Relaxed crystal structures

NaBF4 (I-4), relaxed in r2SCAN:
{"group": "I-4", "cell": {"a": 5.678, "c": 8.065}, "sites": [["Na", "2a", 0, 0, 0], ["B", "2c", 0, 0.5, 0.25], ["F", "8g", 0.0738, 0.3125, 0.1499]]}

NaF2(BF4) (C2/m), relaxed in r2SCAN:
{"group": "C2/m", "cell": {"a": 10.756, "b": 5.877, "c": 6.779, "beta": 95.65}, "sites": [["Na", "4i", 0.1161, 0, 0.2186], ["B", "4i", 0.8087, 0, 0.2567], ["F", "4i", 0.9052, 0, 0.1269], ["F", "4i", 0.8647, 0, 0.4511], ["F", "8j", 0.7363, 0.1946, 0.2207], ["F", "4i", 0.4762, 0, 0.0925], ["F", "4i", 0.4363, 0, 0.4666]]}

NaF2(BF4) (P-1), relaxed in r2SCAN:
{"group": "P-1", "cell": {"a": 6.246, "b": 6.14, "c": 6.702, "alpha": 97.23, "beta": 94.26, "gamma": 57.22}, "sites": [["Na", "2i", 0.1635, 0.0934, 0.2041], ["B", "2i", 0.8347, 0.7929, 0.2619], ["F", "2i", 0.9319, 0.8968, 0.1419], ["F", "2i", 0.8368, 0.8851, 0.4623], ["F", "2i", 0.5868, 0.8782, 0.1972], ["F", "2i", 0.9885, 0.5227, 0.2361], ["F", "2i", 0.3745, 0.5721, 0.0362], ["F", "2i", 0.5748, 0.3628, 0.4867]]}

NaF(BF4) (P-1), relaxed in r2SCAN:
{"group": "P-1", "cell": {"a": 6.503, "b": 5.84, "c": 6.438, "alpha": 100.25, "beta": 90.4, "gamma": 58.76}, "sites": [["Na", "2i", 0.2131, 0.0856, 0.1759], ["B", "2i", 0.8324, 0.822, 0.2733], ["F", "2i", 0.9639, 0.9093, 0.1701], ["F", "2i", 0.7662, 0.9557, 0.4836], ["F", "2i", 0.6256, 0.8913, 0.1636], ["F", "2i", 0.9725, 0.5398, 0.2554], ["F", "2i", 0.3772, 0.5817, 0.0417]]}

Na2BF3(BF4)2 (P1), relaxed in r2SCAN:
{"group": "P1", "cell": {"a": 6.485, "b": 6.136, "c": 6.793, "alpha": 102.53, "beta": 92.04, "gamma": 52.1}, "sites": [["Na", "1a", 0.1635, 0.0934, 0.2041], ["Na", "1a", 0.9027, 0.8755, 0.7551], ["B", "1a", 0.8386, 0.8242, 0.2311], ["B", "1a", 0.2326, 0.1475, 0.7344], ["B", "1a", 0.4956, 0.5435, 0.4169], ["F", "1a", 0.921, 0.9246, 0.1075], ["F", "1a", 0.1291, 0.0635, 0.8524], ["F", "1a", 0.8323, 0.9413, 0.4348], ["F", "1a", 0.2758, -0.0021, 0.5273], ["F", "1a", 0.5877, 0.9182, 0.192], ["F", "1a", 0.4702, 0.0711, 0.7946], ["F", "1a", 1.0152, 0.5289, 0.1887], ["F", "1a", 0.0525, 0.4364, 0.7489], ["F", "1a", 0.4271, 0.5728, 0.2333], ["F", "1a", 0.358, 0.532, 0.5472], ["F", "1a", 0.7295, 0.4693, 0.4541]]}

NaF2(BF4) (P-1), relaxed in r2SCAN:
{"group": "P-1", "cell": {"a": 6.333, "b": 5.953, "c": 6.445, "alpha": 97.45, "beta": 90.15, "gamma": 61.01}, "sites": [["Na", "2i", 0.2128, 0.0858, 0.1751], ["B", "2i", 0.8438, 0.789, 0.2656], ["F", "2i", 0.9751, 0.8892, 0.1689], ["F", "2i", 0.7899, 0.893, 0.4762], ["F", "2i", 0.629, 0.8681, 0.1601], ["F", "2i", 0.9774, 0.5203, 0.2404], ["F", "2i", 0.378, 0.5804, 0.0381], ["F", "2i", 0.564, 0.3633, 0.4897]]}

Na2BF3(BF4)2 (P1), relaxed in PBEsol:
{"group": "P1", "cell": {"a": 6.577, "b": 6.291, "c": 6.937, "alpha": 101.62, "beta": 91.75, "gamma": 50.43}, "sites": [["Na", "1a", 0.1635, 0.0934, 0.2041], ["Na", "1a", 0.9681, 0.8129, 0.7372], ["B", "1a", 0.8536, 0.8176, 0.2226], ["B", "1a", 0.2972, 0.0851, 0.736], ["B", "1a", 0.5095, 0.5781, 0.4339], ["F", "1a", 0.9357, 0.9105, 0.0957], ["F", "1a", 0.1736, 0.027, 0.8492], ["F", "1a", 0.883, 0.8987, 0.419], ["F", "1a", 0.3439, 0.9231, 0.5244], ["F", "1a", 0.5868, 0.9468, 0.208], ["F", "1a", 0.5416, -0.0171, 0.789], ["F", "1a", 0.0137, 0.5223, 0.1636], ["F", "1a", 0.1342, 0.3633, 0.7265], ["F", "1a", 0.4464, 0.5828, 0.2464], ["F", "1a", 0.399, 0.5212, 0.5546], ["F", "1a", 0.7681, 0.4527, 0.4517]]}
